Relaxed surfaces of NaC6 (Immm)

Miller indices refer to the conventional cell with roughly a = 7.5 Å, b = 4.3 Å, c = 9.2 Å. A slab's termination, or an adsorbate's site, needn't be the most stable one. Unless it was free, the lattice is the bulk crystal's, which may come from another functional.

A (001) slab (72 C and 12 Na atoms), relaxed in r2SCAN with the first 32 atoms held:
84
Lattice="4.3055 0 0 0 14.9258 0 0 0 28.6025" pbc="T T F"
Na 2.153 2.075 12.004
Na 2.153 5.388 12.004
Na 2.153 9.538 12.004
Na 2.153 12.851 12.004
C 1.435 3.731 14.226
C 2.87 3.731 14.226
C 1.435 11.194 14.226
C 2.87 11.194 14.226
C 1.434 1.243 14.345
C 2.871 1.243 14.345
C 0.718 2.488 14.258
C 3.587 2.488 14.258
C 0.718 4.975 14.258
C 3.587 4.975 14.258
C 1.434 6.22 14.345
C 2.871 6.22 14.345
C 1.434 8.706 14.345
C 2.871 8.706 14.345
C 0.718 9.951 14.258
C 3.587 9.951 14.258
C 0.718 12.438 14.258
C 3.587 12.438 14.258
C 1.434 13.682 14.345
C 2.871 13.682 14.345
C 0.717 0 14.376
C 3.588 0 14.376
C 0.717 7.463 14.376
C 3.588 7.463 14.376
Na 0 1.656 16.598
Na 0 5.807 16.598
Na 0 9.119 16.598
Na 0 13.27 16.598
Na 0 4.533 7.104
Na 0 1.225 7.225
C 0.715 0.009 9.672
C 3.59 0.009 9.672
C 1.435 1.254 9.683
C 2.87 1.254 9.683
C 0.715 2.501 9.743
C 3.59 2.501 9.743
C 0.716 4.996 9.734
C 3.589 4.996 9.734
C 1.435 6.243 9.681
C 2.871 6.243 9.681
C 0.716 7.482 9.684
C 3.589 7.482 9.684
C 1.432 8.721 9.682
C 2.873 8.721 9.682
C 0.717 9.963 9.731
C 3.588 9.963 9.731
C 0.717 12.451 9.728
C 3.589 12.451 9.728
C 1.435 13.693 9.676
C 2.871 13.693 9.676
C 1.436 3.748 9.778
C 2.869 3.748 9.778
C 1.433 11.207 9.758
C 2.872 11.207 9.758
C 0.716 7.447 18.824
C 3.589 7.447 18.824
C 0.72 14.913 18.845
C 3.586 14.913 18.845
C 1.436 1.231 18.871
C 2.87 1.231 18.871
C 0.72 2.473 18.92
C 3.585 2.473 18.92
C 1.436 3.712 18.919
C 2.869 3.712 18.919
C 0.718 4.952 18.922
C 3.587 4.952 18.922
C 1.436 6.199 18.868
C 2.869 6.199 18.868
C 1.437 8.693 18.86
C 2.868 8.693 18.86
C 0.718 9.94 18.919
C 3.588 9.94 18.919
C 1.437 11.185 18.93
C 2.868 11.185 18.93
C 0.718 12.427 18.926
C 3.587 12.427 18.926
C 1.436 13.669 18.875
C 2.869 13.669 18.875
Na 2.153 9.969 21.378
Na 2.153 6.661 21.499

A (001) slab (36 C and 6 Na atoms), relaxed in r2SCAN with the first 14 atoms held:
42
Lattice="4.3055 0 0 0 7.4629 0 0 0 26.3804" pbc="T T F"
C 0.718 2.488 12.036
C 3.587 2.488 12.036
C 1.435 3.731 12.004
C 2.87 3.731 12.004
C 0.718 4.975 12.036
C 3.587 4.975 12.036
C 1.434 1.243 12.123
C 2.871 1.243 12.123
C 1.434 6.22 12.123
C 2.871 6.22 12.123
C 0.717 0 12.154
C 3.588 0 12.154
Na 0 1.656 14.376
Na 0 5.807 14.376
C 0.717 0 7.503
C 3.589 0 7.503
C 1.433 1.241 7.502
C 2.873 1.241 7.502
C 0.716 2.485 7.547
C 3.589 2.485 7.547
C 0.716 4.978 7.547
C 3.589 4.978 7.547
C 1.433 6.222 7.502
C 2.873 6.222 7.502
C 1.434 3.731 7.573
C 2.872 3.731 7.573
Na 2.153 2.093 9.814
Na 2.153 5.37 9.814
C 0.717 0 16.604
C 3.588 0 16.604
C 1.436 1.245 16.645
C 2.869 1.245 16.645
C 1.436 6.218 16.645
C 2.869 6.218 16.645
C 0.719 2.491 16.696
C 3.587 2.491 16.696
C 1.437 3.731 16.699
C 2.869 3.731 16.699
C 0.719 4.972 16.696
C 3.587 4.972 16.696
Na 2.153 1.893 19.335
Na 2.153 5.57 19.335
